Relaxed structures from a DFT study of an N vacancy near the interface of h-BN on monolayer MoS2

They can include metastable forms and reference structures, such as a clean host or a free molecule. Learned potentials proposed many of the starting structures, and made any amorphous part.

A reaction's end (B126H2Mo26N125S52, charge +1), relaxed in r2SCAN+rVV10:
331
Lattice="11.4384 0 0 0 19.8119 0 0 0 16.3476" pbc="T T T"
S 9.559 0.73 1.507
S 6.479 1.495 1.508
S 3.402 2.257 1.505
S 0.317 3.02 1.506
S 8.678 3.781 1.513
S 5.601 4.542 1.515
S 2.52 5.302 1.515
S 10.876 6.066 1.518
S 7.797 6.827 1.521
S 4.721 7.587 1.523
S 1.64 8.35 1.524
S 9.996 9.113 1.526
S 6.919 9.872 1.526
S 3.841 10.632 1.526
S 0.759 11.395 1.529
S 9.118 12.154 1.528
S 6.039 12.911 1.524
S 2.957 13.671 1.522
S 11.317 14.437 1.526
S 8.238 15.193 1.519
S 5.159 15.959 1.513
S 2.075 16.723 1.512
S 10.438 17.485 1.512
S 7.357 18.252 1.508
S 4.276 19.016 1.506
S 1.198 19.777 1.505
Mo 7.798 0.221 3.063
Mo 4.717 0.983 3.062
Mo 1.64 1.75 3.056
Mo 9.999 2.507 3.064
Mo 6.919 3.269 3.068
Mo 3.84 4.03 3.068
Mo 0.759 4.792 3.069
Mo 9.118 5.554 3.074
Mo 6.04 6.315 3.076
Mo 2.961 7.076 3.077
Mo 11.318 7.84 3.08
Mo 8.238 8.602 3.082
Mo 5.161 9.362 3.082
Mo 2.081 10.125 3.084
Mo 10.438 10.887 3.085
Mo 7.358 11.647 3.084
Mo 4.28 12.408 3.082
Mo 1.2 13.172 3.083
Mo 9.557 13.932 3.082
Mo 6.477 14.693 3.075
Mo 3.4 15.454 3.066
Mo 0.318 16.22 3.074
Mo 8.674 16.98 3.066
Mo 5.596 17.744 3.064
Mo 2.519 18.506 3.062
Mo 10.875 19.27 3.062
S 9.558 0.731 4.618
S 6.477 1.49 4.62
S 3.397 2.251 4.618
S 0.321 3.011 4.619
S 8.679 3.773 4.624
S 5.599 4.533 4.627
S 2.52 5.293 4.628
S 10.877 6.057 4.631
S 7.798 6.82 4.633
S 4.721 7.58 4.635
S 1.641 8.344 4.636
S 9.997 9.108 4.638
S 6.919 9.869 4.639
S 3.843 10.632 4.638
S 0.761 11.396 4.64
S 9.117 12.157 4.64
S 6.038 12.918 4.636
S 2.962 13.684 4.634
S 11.318 14.446 4.638
S 8.235 15.206 4.631
S 5.155 15.968 4.624
S 2.088 16.723 4.617
S 10.428 17.493 4.62
S 7.355 18.255 4.62
S 4.277 19.018 4.617
S 1.2 19.789 4.601
H 0.836 17.863 6.719
B 1.026 18.845 7.376
N 2.364 19.194 7.757
N 11.352 19.66 7.76
B 2.641 0.796 7.898
B 0.184 1.267 7.892
N 1.546 1.728 7.892
B 5.884 11.139 7.942
N 7.245 11.613 7.931
B 3.425 18.248 7.949
B 10.012 19.177 7.949
B 5.083 0.297 8.015
N 8.909 0.282 8.011
N 6.449 0.757 8.034
N 4 1.244 7.986
B 9.171 1.71 7.977
B 6.719 2.179 7.994
N 10.529 2.189 7.965
N 8.08 2.647 7.976
B 4.27 2.663 7.979
B 1.817 3.143 7.952
N 5.632 3.123 7.976
N 3.179 3.603 7.971
B 10.801 3.607 7.979
N 0.724 4.076 7.984
B 8.35 4.067 7.967
B 5.9 4.541 7.965
N 9.71 4.542 7.982
B 3.448 5.018 7.995
N 7.261 5.01 7.955
B 0.995 5.49 8.024
N 4.81 5.484 7.98
N 2.357 5.957 8.033
B 9.981 5.958 8.005
B 7.53 6.426 7.963
N 11.342 6.428 8.044
B 5.078 6.898 7.984
N 8.891 6.898 7.988
B 2.627 7.37 8.047
N 6.439 7.369 7.96
N 3.987 7.841 8.019
B 9.159 8.31 7.995
B 6.707 8.782 7.954
N 10.52 8.781 8.038
B 4.257 9.252 7.997
N 8.068 9.254 7.958
B 1.806 9.719 8.046
N 5.615 9.728 7.954
N 3.166 10.196 8.015
B 10.789 10.189 8.02
N 0.713 10.661 8.035
B 8.334 10.664 7.953
N 9.697 11.134 7.979
B 3.439 11.603 7.984
B 0.985 12.063 8.01
N 4.794 12.09 7.955
N 2.344 12.547 7.993
B 9.96 12.538 7.986
B 7.509 13.023 7.959
N 11.327 13.007 8.01
B 5.066 13.501 7.98
N 8.874 13.492 7.979
B 2.626 13.944 8.017
N 6.426 13.98 7.985
N 3.968 14.452 8.017
B 9.128 14.893 8.042
B 6.691 15.391 8.04
N 4.795 18.688 8.034
B 0.174 7.84 8.058
N 1.535 8.31 8.073
B 0.154 14.393 8.071
N 1.511 14.889 8.083
N 10.514 15.353 8.106
B 4.235 15.863 8.056
N 8.068 15.861 8.071
N 5.596 16.337 8.064
N 3.102 16.827 8.087
B 8.354 17.27 8.096
B 5.891 17.75 8.075
N 9.768 17.741 8.108
N 7.268 18.211 8.09
B 7.541 19.631 8.056
B 1.831 16.234 8.195
B 10.725 16.72 8.218
H 0.647 16.939 8.553
N 2.626 0.765 11.237
N 0.175 1.236 11.236
B 3.989 1.239 11.249
B 1.537 1.71 11.241
N 9.163 1.709 11.25
B 10.524 2.182 11.247
N 4.26 2.652 11.249
N 1.809 3.123 11.244
N 10.796 3.595 11.249
N 0.993 18.69 11.246
B 2.355 19.164 11.25
B 11.342 19.636 11.249
N 5.078 0.294 11.252
B 8.89 0.296 11.258
B 6.439 0.767 11.258
N 6.712 2.181 11.254
B 8.073 2.654 11.255
B 5.622 3.125 11.255
B 3.171 3.596 11.251
B 0.72 4.068 11.251
N 8.345 4.067 11.254
N 5.894 4.539 11.255
B 9.707 4.539 11.255
N 3.443 5.01 11.254
B 7.256 5.011 11.257
N 0.992 5.482 11.254
B 4.805 5.482 11.257
B 2.354 5.954 11.257
N 9.979 5.954 11.257
N 7.528 6.425 11.257
B 11.341 6.425 11.259
N 5.077 6.897 11.257
B 8.889 6.897 11.259
N 2.626 7.369 11.258
B 6.438 7.368 11.259
N 0.175 7.84 11.26
B 3.988 7.84 11.26
B 1.536 8.311 11.262
N 9.162 8.312 11.26
N 6.711 8.784 11.26
B 10.524 8.782 11.264
N 4.26 9.256 11.261
B 8.072 9.254 11.264
N 1.809 9.728 11.265
B 5.622 9.726 11.264
B 3.171 10.198 11.268
N 10.796 10.199 11.267
B 0.72 10.668 11.273
N 8.345 10.671 11.267
N 5.894 11.143 11.267
B 9.707 11.14 11.275
N 3.444 11.615 11.273
B 7.256 11.613 11.273
N 0.993 12.086 11.279
B 4.805 12.085 11.276
B 2.354 12.555 11.285
N 9.98 12.558 11.281
N 7.529 13.03 11.277
B 11.341 13.026 11.291
N 5.078 13.502 11.277
B 8.89 13.499 11.288
N 2.627 13.973 11.286
B 6.44 13.972 11.282
N 0.176 14.445 11.291
B 3.99 14.444 11.287
B 1.538 14.914 11.296
N 9.164 14.916 11.287
N 6.713 15.389 11.278
B 10.524 15.386 11.296
N 4.261 15.861 11.276
B 8.073 15.86 11.287
N 1.81 16.332 11.269
B 5.624 16.333 11.279
B 3.175 16.806 11.278
N 10.798 16.803 11.268
B 0.721 17.278 11.28
N 8.347 17.276 11.273
N 5.895 17.747 11.265
B 9.706 17.75 11.277
N 3.444 18.219 11.257
B 7.256 18.221 11.271
B 4.807 18.693 11.263
N 9.98 19.162 11.255
N 7.529 19.634 11.258
N 1.538 8.315 14.444
N 7.257 18.22 14.438
B 5.079 0.295 14.492
N 8.89 0.295 14.49
N 6.44 0.766 14.478
N 3.99 1.238 14.531
B 9.163 1.711 14.526
B 6.712 2.182 14.519
B 4.262 2.654 14.541
N 8.074 2.653 14.532
B 1.811 3.127 14.55
N 5.623 3.125 14.541
N 3.172 3.598 14.543
B 10.798 3.599 14.541
N 0.722 4.071 14.53
B 8.347 4.069 14.546
B 5.896 4.542 14.549
N 9.709 4.542 14.535
B 3.444 5.014 14.519
B 0.994 5.486 14.49
N 4.806 5.485 14.533
N 2.356 5.957 14.478
B 9.982 5.957 14.51
B 7.531 6.428 14.549
N 11.344 6.428 14.47
B 5.078 6.9 14.528
N 8.893 6.899 14.525
B 2.627 7.372 14.467
B 0.177 7.843 14.46
N 3.989 7.844 14.494
B 9.165 8.314 14.523
N 10.526 8.786 14.483
B 4.261 9.258 14.521
B 1.81 9.729 14.478
N 3.171 10.201 14.506
B 10.798 10.2 14.509
N 0.721 10.672 14.496
B 3.444 11.615 14.546
B 0.993 12.086 14.54
B 9.163 14.919 14.538
B 6.713 15.391 14.507
N 10.525 15.391 14.546
B 4.263 15.862 14.521
N 8.074 15.863 14.492
N 5.624 16.334 14.477
N 3.173 16.805 14.526
B 10.797 16.806 14.534
N 0.721 17.277 14.548
B 8.346 17.278 14.471
B 5.896 17.749 14.458
N 9.707 17.749 14.491
B 3.446 18.221 14.515
N 4.807 18.691 14.472
N 2.356 19.163 14.544
B 9.979 19.165 14.509
B 7.529 19.636 14.465
N 11.341 19.636 14.546
B 2.628 0.767 14.551
B 0.176 1.24 14.56
N 1.538 1.711 14.57
N 10.525 2.183 14.552
N 7.258 5.013 14.556
N 6.44 7.372 14.552
B 6.713 8.786 14.562
N 8.075 9.257 14.56
N 5.622 9.73 14.564
B 8.347 10.672 14.573
B 5.895 11.144 14.582
N 9.709 11.144 14.553
N 7.258 11.617 14.595
N 4.806 12.088 14.575
N 2.355 12.559 14.552
B 9.981 12.559 14.565
B 7.53 13.032 14.575
N 11.342 13.031 14.562
B 5.079 13.503 14.564
N 8.892 13.504 14.567
B 2.628 13.974 14.565
N 6.441 13.976 14.553
B 0.176 14.447 14.567
N 3.99 14.447 14.552
N 1.538 14.919 14.569
B 1.811 16.334 14.555
B 0.993 18.693 14.551

A reaction's end (B126H2Mo26N125S52, charge +1), relaxed in r2SCAN+rVV10:
331
Lattice="11.4384 0 0 0 19.8119 0 0 0 16.3476" pbc="T T T"
S 1.683 0.495 1.516
S 10.044 1.254 1.517
S 6.965 2.019 1.513
S 3.887 2.782 1.51
S 0.807 3.543 1.509
S 9.164 4.306 1.507
S 6.085 5.07 1.505
S 3.009 5.832 1.505
S 11.367 6.596 1.505
S 8.285 7.358 1.504
S 5.207 8.118 1.503
S 2.129 8.881 1.504
S 10.487 9.644 1.506
S 7.406 10.403 1.507
S 4.326 11.165 1.507
S 1.245 11.929 1.51
S 9.605 12.69 1.513
S 6.526 13.451 1.514
S 3.443 14.214 1.513
S 0.361 14.977 1.517
S 8.725 15.739 1.521
S 5.647 16.502 1.519
S 2.562 17.263 1.518
S 10.921 18.023 1.523
S 7.847 18.785 1.522
S 4.767 19.548 1.517
Mo 8.284 0.752 3.073
Mo 5.205 1.515 3.068
Mo 2.126 2.276 3.067
Mo 10.485 3.038 3.066
Mo 7.404 3.802 3.064
Mo 4.327 4.563 3.062
Mo 1.248 5.325 3.062
Mo 9.605 6.088 3.061
Mo 6.526 6.849 3.06
Mo 3.448 7.611 3.06
Mo 0.369 8.373 3.061
Mo 8.726 9.133 3.061
Mo 5.646 9.894 3.061
Mo 2.567 10.656 3.062
Mo 10.925 11.418 3.064
Mo 7.845 12.178 3.067
Mo 4.765 12.94 3.067
Mo 1.683 13.704 3.068
Mo 10.042 14.466 3.072
Mo 6.965 15.228 3.075
Mo 3.885 15.991 3.071
Mo 0.803 16.753 3.074
Mo 9.164 17.515 3.079
Mo 6.086 18.279 3.075
Mo 3.005 19.041 3.071
Mo 11.363 19.8 3.075
S 1.687 0.501 4.624
S 10.043 1.263 4.626
S 6.963 2.027 4.623
S 3.887 2.788 4.62
S 0.807 3.548 4.62
S 9.163 4.312 4.619
S 6.085 5.074 4.617
S 3.009 5.834 4.617
S 11.367 6.597 4.616
S 8.284 7.357 4.616
S 5.207 8.117 4.616
S 2.129 8.879 4.617
S 10.486 9.64 4.617
S 7.405 10.398 4.619
S 4.325 11.159 4.619
S 1.246 11.923 4.619
S 9.605 12.682 4.622
S 6.524 13.443 4.625
S 3.443 14.209 4.623
S 0.362 14.971 4.624
S 8.725 15.733 4.631
S 5.644 16.499 4.629
S 2.564 17.263 4.622
S 10.926 18.021 4.634
S 7.845 18.789 4.631
S 4.765 19.553 4.626
B 1.708 16.282 7.84
B 0.934 18.525 7.801
B 4.983 0.181 7.945
N 8.798 0.165 7.934
B 2.528 0.646 7.912
N 6.343 0.645 7.946
B 0.088 1.086 7.931
N 3.886 1.113 7.931
N 1.437 1.573 7.943
B 6.615 2.064 7.944
B 4.159 2.535 7.942
N 5.522 3.003 7.939
B 5.792 4.422 7.944
N 4.699 5.365 7.94
B 4.969 6.784 7.928
N 6.333 7.253 7.925
N 3.877 7.73 7.926
B 6.601 8.67 7.925
B 4.146 9.148 7.923
N 7.964 9.141 7.939
B 1.697 9.618 7.943
N 5.509 9.618 7.919
N 3.056 10.1 7.931
B 10.685 10.086 7.946
N 0.608 10.567 7.933
B 8.232 10.557 7.942
N 9.595 11.034 7.937
B 0.879 11.981 7.924
B 9.864 12.447 7.933
N 2.233 12.479 7.948
N 11.229 12.931 7.919
B 0.056 14.337 7.927
N 1.401 14.882 7.901
N 3.053 16.708 7.944
B 3.367 18.111 7.926
N 2.256 19.022 7.868
B 9.875 19.034 7.924
N 11.266 19.439 7.869
B 9.068 1.584 7.956
N 10.437 2.031 7.981
N 7.98 2.527 7.965
B 1.707 3.001 7.985
N 3.066 3.473 7.97
B 10.7 3.462 8.021
N 0.619 3.939 8.033
B 8.248 3.946 7.988
N 9.611 4.408 8.031
B 3.337 4.894 7.969
N 7.156 4.889 7.965
B 0.887 5.362 8.03
N 2.247 5.836 7.998
B 9.877 5.83 8.028
B 7.424 6.308 7.962
N 11.237 6.306 8.04
N 8.787 6.776 7.996
B 2.517 7.255 7.966
B 0.067 7.724 8.001
N 1.427 8.201 7.974
B 9.055 8.194 7.972
N 10.416 8.67 7.979
B 5.778 11.032 7.953
B 3.324 11.518 7.953
N 7.141 11.504 7.96
N 4.687 11.983 7.981
B 7.408 12.915 7.986
B 4.958 13.392 8.022
N 8.773 13.391 7.955
B 2.504 13.895 7.957
N 6.319 13.862 8.042
N 3.864 14.347 8.021
B 9.035 14.797 7.97
B 6.591 15.271 8.049
N 10.411 15.274 7.981
B 4.148 15.748 8.018
N 7.955 15.744 8.024
B 8.227 17.151 7.979
B 5.793 17.628 8.005
N 9.601 17.628 7.979
N 7.153 18.098 7.976
N 4.71 18.576 7.973
B 7.429 19.514 7.95
N 5.505 16.22 8.056
B 10.623 16.663 8.178
H 0.114 16.989 9.148
H 10.93 16.771 9.653
N 6.535 2.03 11.242
N 4.084 2.501 11.238
B 7.896 2.504 11.246
N 1.633 2.971 11.243
B 5.446 2.975 11.237
B 2.994 3.446 11.24
N 10.62 3.443 11.24
B 0.543 3.917 11.241
N 8.169 3.916 11.232
N 5.718 4.388 11.231
B 9.53 4.389 11.236
N 3.267 4.859 11.234
B 7.079 4.861 11.232
N 0.816 5.331 11.235
B 4.628 5.332 11.233
B 2.177 5.804 11.236
N 9.803 5.803 11.231
N 7.351 6.275 11.229
B 11.165 6.275 11.235
N 4.9 6.747 11.231
B 8.713 6.747 11.232
N 2.449 7.219 11.234
B 6.262 7.219 11.231
B 3.811 7.69 11.232
N 11.437 7.69 11.234
B 1.36 8.162 11.235
N 8.985 8.162 11.232
N 6.534 8.634 11.229
B 10.347 8.633 11.236
N 4.083 9.106 11.229
B 7.896 9.104 11.234
N 1.632 9.578 11.234
B 5.445 9.577 11.231
B 2.993 10.049 11.233
N 10.619 10.049 11.24
B 0.542 10.519 11.244
N 8.168 10.521 11.239
N 5.717 10.993 11.231
N 3.265 11.466 11.234
B 7.078 11.463 11.243
B 4.627 11.935 11.238
N 4.899 13.353 11.246
N 4.901 0.143 11.256
B 8.711 0.147 11.309
N 2.45 0.613 11.272
B 6.262 0.618 11.261
B 3.812 1.088 11.255
N 11.437 1.083 11.287
B 1.361 1.559 11.271
N 8.986 1.557 11.265
B 10.347 2.031 11.266
B 9.53 10.99 11.252
N 0.814 11.937 11.258
B 2.176 12.406 11.258
N 9.802 12.408 11.278
N 7.351 12.88 11.26
B 11.163 12.875 11.299
B 8.711 13.347 11.3
N 2.447 13.825 11.278
B 6.261 13.822 11.266
B 3.811 14.295 11.271
N 6.535 15.239 11.285
N 4.082 15.712 11.276
B 7.893 15.709 11.344
B 5.446 16.183 11.281
B 2.998 16.655 11.328
N 5.718 17.598 11.278
N 3.267 18.069 11.3
B 7.077 18.072 11.312
B 4.63 18.543 11.277
B 2.181 19.015 11.328
N 7.352 19.484 11.288
N 11.435 14.295 11.36
B 1.36 14.763 11.355
N 8.984 14.765 11.359
B 10.341 15.224 11.429
N 1.631 16.183 11.392
N 8.167 17.126 11.365
B 9.518 17.604 11.435
N 0.816 18.538 11.398
N 9.802 19.011 11.371
B 11.163 19.487 11.364
N 10.617 16.652 11.483
B 0.554 17.129 11.489
N 0.539 3.909 14.447
N 9.527 4.38 14.437
B 0.811 5.324 14.448
B 9.799 5.795 14.44
N 11.16 6.267 14.432
N 1.356 1.551 14.541
B 8.982 1.552 14.541
B 6.531 2.023 14.546
N 10.344 2.023 14.511
B 4.079 2.495 14.545
N 7.894 2.494 14.516
B 1.628 2.967 14.5
N 5.442 2.965 14.543
N 2.99 3.438 14.513
B 10.616 3.438 14.46
B 8.166 3.909 14.482
B 5.715 4.381 14.527
B 3.262 4.853 14.509
N 7.077 4.851 14.498
N 4.624 5.324 14.532
N 2.172 5.795 14.48
B 7.349 6.266 14.502
B 4.897 6.739 14.542
N 8.71 6.738 14.469
B 2.445 7.21 14.509
N 6.259 7.21 14.539
N 3.807 7.682 14.545
B 11.432 7.681 14.476
N 1.355 8.153 14.503
B 8.982 8.152 14.5
B 6.531 8.625 14.542
N 10.343 8.624 14.499
B 4.08 9.097 14.546
N 7.893 9.097 14.532
B 1.629 9.568 14.532
N 5.442 9.57 14.547
N 2.991 10.041 14.537
B 10.616 10.039 14.538
N 0.539 10.512 14.546
B 8.164 10.512 14.539
B 5.714 10.984 14.518
B 3.264 11.456 14.516
N 7.075 11.457 14.519
N 4.625 11.928 14.489
N 2.174 12.399 14.522
B 7.346 12.871 14.511
B 4.897 13.342 14.467
N 8.708 13.343 14.548
B 2.447 13.813 14.515
N 6.258 13.815 14.466
N 3.807 14.286 14.464
B 6.529 15.229 14.491
B 4.08 15.7 14.485
N 7.891 15.701 14.542
N 5.441 16.173 14.475
N 2.99 16.643 14.528
B 5.712 17.587 14.524
N 4.624 18.53 14.538
B 4.896 0.135 14.561
N 8.709 0.136 14.588
B 2.445 0.608 14.569
N 6.258 0.606 14.564
N 3.807 1.078 14.562
B 11.433 1.081 14.559
N 9.526 10.984 14.553
B 0.812 11.926 14.555
B 9.798 12.398 14.567
N 11.161 12.871 14.577
B 11.434 14.284 14.591
N 1.357 14.757 14.56
B 8.979 14.757 14.572
N 10.343 15.229 14.61
B 1.63 16.171 14.577
B 10.615 16.644 14.633
N 0.54 17.115 14.625
B 8.162 17.116 14.582
N 9.525 17.588 14.63
B 3.263 18.059 14.555
N 7.074 18.059 14.559
B 0.812 18.533 14.62
N 2.174 19.003 14.589
B 9.798 19.005 14.62
B 7.347 19.475 14.576
N 11.161 19.476 14.617

A reaction's end (B126H2Mo26N125S52, charge +1), relaxed in r2SCAN+rVV10:
331
Lattice="11.4384 0 0 0 19.8119 0 0 0 16.3476" pbc="T T T"
S 9.221 0.654 1.513
S 6.141 1.418 1.507
S 3.06 2.18 1.503
S 11.42 2.943 1.505
S 8.342 3.705 1.506
S 5.262 4.465 1.504
S 2.181 5.228 1.503
S 10.539 5.992 1.504
S 7.461 6.753 1.506
S 4.383 7.514 1.506
S 1.299 8.279 1.507
S 9.658 9.042 1.51
S 6.583 9.802 1.511
S 3.502 10.564 1.512
S 0.418 11.329 1.517
S 8.779 12.088 1.519
S 5.703 12.847 1.517
S 2.619 13.607 1.518
S 10.976 14.368 1.526
S 7.901 15.129 1.525
S 4.82 15.89 1.516
S 1.736 16.65 1.519
S 10.097 17.413 1.524
S 7.021 18.177 1.517
S 3.939 18.941 1.509
S 0.859 19.703 1.512
Mo 7.458 0.149 3.068
Mo 4.379 0.912 3.061
Mo 1.303 1.675 3.061
Mo 9.661 2.435 3.063
Mo 6.58 3.197 3.061
Mo 3.501 3.958 3.059
Mo 0.421 4.721 3.059
Mo 8.78 5.483 3.061
Mo 5.701 6.242 3.061
Mo 2.621 7.005 3.061
Mo 10.978 7.769 3.063
Mo 7.9 8.529 3.065
Mo 4.822 9.29 3.066
Mo 1.741 10.054 3.068
Mo 10.098 10.816 3.072
Mo 7.021 11.576 3.073
Mo 3.942 12.337 3.071
Mo 0.859 13.101 3.078
Mo 9.217 13.86 3.082
Mo 6.14 14.622 3.076
Mo 3.062 15.383 3.071
Mo 11.414 16.146 3.079
Mo 8.337 16.909 3.081
Mo 5.258 17.672 3.068
Mo 2.181 18.436 3.065
Mo 10.538 19.197 3.073
S 9.219 0.662 4.623
S 6.136 1.424 4.619
S 3.061 2.184 4.615
S 11.422 2.947 4.616
S 8.34 3.707 4.616
S 5.26 4.465 4.616
S 2.181 5.226 4.615
S 10.539 5.989 4.616
S 7.461 6.749 4.617
S 4.381 7.509 4.618
S 1.299 8.272 4.619
S 9.658 9.034 4.622
S 6.582 9.794 4.624
S 3.503 10.558 4.624
S 0.42 11.32 4.628
S 8.778 12.079 4.632
S 5.702 12.843 4.629
S 2.624 13.606 4.627
S 10.977 14.368 4.638
S 7.896 15.129 4.636
S 4.82 15.895 4.625
S 1.743 16.654 4.617
S 10.098 17.422 4.639
S 7.013 18.185 4.627
S 3.94 18.948 4.617
S 0.866 19.711 4.615
H 1.185 17.462 7.307
B 2.036 16.367 7.687
B 1.201 18.801 7.722
N 1.628 15.027 7.83
N 3.325 16.871 7.804
B 3.626 18.281 7.839
N 2.525 19.21 7.811
B 2.789 0.832 7.883
B 0.325 1.254 7.919
N 4.142 1.284 7.924
N 1.68 1.736 7.891
B 4.41 2.705 7.935
B 1.951 3.167 7.918
N 3.312 3.637 7.927
B 10.942 3.623 7.942
N 0.861 4.101 7.935
B 8.49 4.104 7.947
N 9.853 4.568 7.939
N 7.4 5.049 7.941
B 10.119 5.992 7.946
B 7.666 6.468 7.945
N 9.028 6.937 7.939
B 9.295 8.354 7.95
N 8.202 9.299 7.942
B 8.47 10.713 7.933
N 9.833 11.19 7.94
N 7.374 11.655 7.926
B 10.098 12.602 7.947
B 7.642 13.065 7.931
B 5.194 13.543 7.937
N 9.003 13.54 7.936
B 2.741 14.039 7.894
N 6.553 14.014 7.945
N 4.102 14.502 7.901
B 4.412 15.899 7.896
N 4.96 18.74 7.944
N 0.056 19.601 7.902
B 5.235 0.347 7.964
N 6.592 0.806 8.015
B 9.309 1.734 7.994
B 6.861 2.224 7.982
N 10.676 2.191 7.959
N 8.225 2.682 7.976
N 5.771 3.167 7.951
B 6.037 4.586 7.951
B 3.581 5.058 7.963
B 1.13 5.525 7.967
N 4.943 5.527 7.969
N 2.49 5.998 7.992
N 0.041 6.467 7.972
B 5.21 6.945 7.992
B 2.758 7.417 8.027
N 6.572 7.412 7.97
B 0.308 7.885 7.998
N 4.118 7.889 8.034
N 1.668 8.361 8.039
B 6.839 8.828 7.968
N 10.656 8.83 7.976
B 4.384 9.306 8.029
B 1.934 9.778 8.034
N 5.745 9.773 7.994
B 10.924 10.245 7.974
N 3.292 10.256 8.041
N 0.845 10.726 8.001
B 6.013 11.185 7.963
B 3.559 11.67 7.996
B 1.11 12.14 7.968
N 4.92 12.135 7.967
N 2.467 12.631 7.966
N 0.023 13.092 7.954
B 0.27 14.504 7.989
B 9.262 14.944 8.039
B 6.832 15.421 7.995
N 5.753 16.377 7.974
B 6.039 17.788 7.994
N 9.045 0.314 8.059
N 8.186 15.894 8.068
B 8.458 17.303 8.113
N 7.391 18.257 8.059
B 10.111 19.165 8.085
B 7.674 19.67 8.058
N 10.62 15.42 8.17
N 9.819 17.768 8.247
B 10.81 16.784 8.531
H 0.368 17.101 9.101
N 5.155 0.326 11.237
N 2.703 0.797 11.241
B 4.066 1.271 11.238
B 1.614 1.742 11.248
N 6.789 2.213 11.241
N 4.338 2.684 11.231
B 8.151 2.686 11.247
N 1.887 3.156 11.232
B 5.7 3.158 11.237
B 3.249 3.629 11.234
N 10.874 3.628 11.237
B 0.797 4.101 11.236
N 8.423 4.1 11.237
N 5.972 4.572 11.235
B 9.785 4.573 11.238
N 3.521 5.043 11.233
B 7.334 5.044 11.238
N 1.07 5.515 11.232
B 4.883 5.516 11.237
B 2.432 5.987 11.235
N 10.057 5.987 11.234
N 7.606 6.459 11.237
B 11.419 6.459 11.235
N 5.155 6.93 11.237
B 8.968 6.931 11.238
N 2.704 7.402 11.235
B 6.517 7.402 11.24
N 0.252 7.874 11.235
B 4.066 7.874 11.239
B 1.614 8.345 11.238
N 9.24 8.346 11.238
N 6.789 8.818 11.24
B 10.601 8.817 11.24
N 4.338 9.29 11.239
B 8.15 9.289 11.244
N 1.886 9.761 11.239
B 5.699 9.76 11.243
B 3.248 10.232 11.242
N 10.874 10.233 11.246
B 0.797 10.704 11.25
N 8.422 10.705 11.25
N 5.971 11.177 11.244
N 3.52 11.649 11.243
B 4.882 12.119 11.248
N 5.154 13.536 11.25
B 8.967 0.328 11.292
B 6.517 0.799 11.252
N 0.253 1.268 11.26
N 9.241 1.741 11.258
B 10.601 2.214 11.255
B 9.784 11.175 11.26
B 7.333 11.647 11.256
N 1.069 12.121 11.261
B 2.43 12.59 11.26
N 10.056 12.592 11.284
N 7.605 13.064 11.27
B 11.418 13.062 11.298
B 8.966 13.533 11.303
N 2.702 14.008 11.268
B 6.516 14.006 11.271
N 0.252 14.479 11.341
B 4.064 14.478 11.262
B 1.613 14.949 11.324
N 9.238 14.949 11.348
N 6.788 15.422 11.284
N 4.336 15.894 11.256
B 8.149 15.893 11.334
N 1.885 16.366 11.334
B 5.699 16.365 11.269
B 3.247 16.837 11.286
N 8.421 17.308 11.342
N 5.971 17.78 11.26
N 3.52 18.252 11.255
B 7.333 18.252 11.295
N 1.069 18.722 11.328
B 4.883 18.724 11.252
B 2.43 19.195 11.279
N 10.057 19.195 11.334
N 7.606 19.667 11.274
B 11.418 19.667 11.318
B 10.599 15.419 11.395
N 10.87 16.835 11.445
B 0.795 17.308 11.389
B 9.781 17.781 11.391
B 2.699 7.412 14.445
N 4.061 7.884 14.443
N 1.61 8.355 14.433
B 1.882 9.769 14.449
N 3.243 10.242 14.446
B 5.151 0.335 14.517
N 8.962 0.335 14.47
N 6.512 0.806 14.483
B 0.246 1.28 14.543
B 9.234 1.75 14.499
B 6.784 2.222 14.507
N 10.595 2.222 14.525
B 4.333 2.695 14.547
N 8.145 2.693 14.506
N 5.695 3.166 14.532
B 10.869 3.638 14.536
N 0.793 4.11 14.539
B 8.418 4.109 14.53
B 5.967 4.582 14.529
N 9.78 4.581 14.535
B 3.516 5.055 14.512
N 7.329 5.053 14.536
B 1.066 5.526 14.504
N 4.878 5.526 14.508
N 2.427 5.997 14.478
B 10.053 5.997 14.525
B 7.601 6.469 14.532
N 11.415 6.468 14.495
B 5.149 6.941 14.486
N 8.963 6.94 14.534
N 6.511 7.412 14.511
B 0.249 7.883 14.473
B 9.236 8.355 14.53
B 6.783 8.827 14.519
N 10.598 8.826 14.502
B 4.332 9.298 14.456
N 8.146 9.298 14.546
N 5.694 9.77 14.497
B 10.87 10.24 14.518
N 0.793 10.712 14.487
B 5.966 11.184 14.534
B 3.515 11.655 14.497
B 1.065 12.127 14.53
N 4.877 12.128 14.528
N 2.426 12.599 14.524
B 6.785 15.431 14.546
N 8.146 15.903 14.536
N 5.696 16.374 14.53
B 8.418 17.318 14.502
B 5.968 17.789 14.504
N 9.779 17.79 14.508
N 7.329 18.261 14.469
N 4.878 18.732 14.518
B 10.051 19.205 14.501
B 7.601 19.675 14.47
N 11.412 19.676 14.531
B 2.699 0.808 14.567
N 4.061 1.278 14.552
N 1.609 1.751 14.569
B 1.882 3.167 14.556
N 3.244 3.639 14.55
B 8.418 10.712 14.567
N 9.781 11.184 14.568
N 7.328 11.656 14.577
B 10.053 12.599 14.585
B 7.601 13.071 14.586
N 11.414 13.071 14.576
B 5.15 13.542 14.557
N 8.963 13.544 14.598
B 2.699 14.014 14.565
N 6.512 14.016 14.571
B 0.247 14.487 14.587
N 4.061 14.487 14.565
N 1.609 14.959 14.588
B 9.235 14.959 14.574
N 10.596 15.432 14.58
B 4.334 15.902 14.561
B 1.881 16.374 14.586
N 3.244 16.846 14.574
B 10.868 16.847 14.556
N 0.791 17.318 14.573
B 3.517 18.261 14.558
B 1.064 18.733 14.562
N 2.426 19.204 14.57
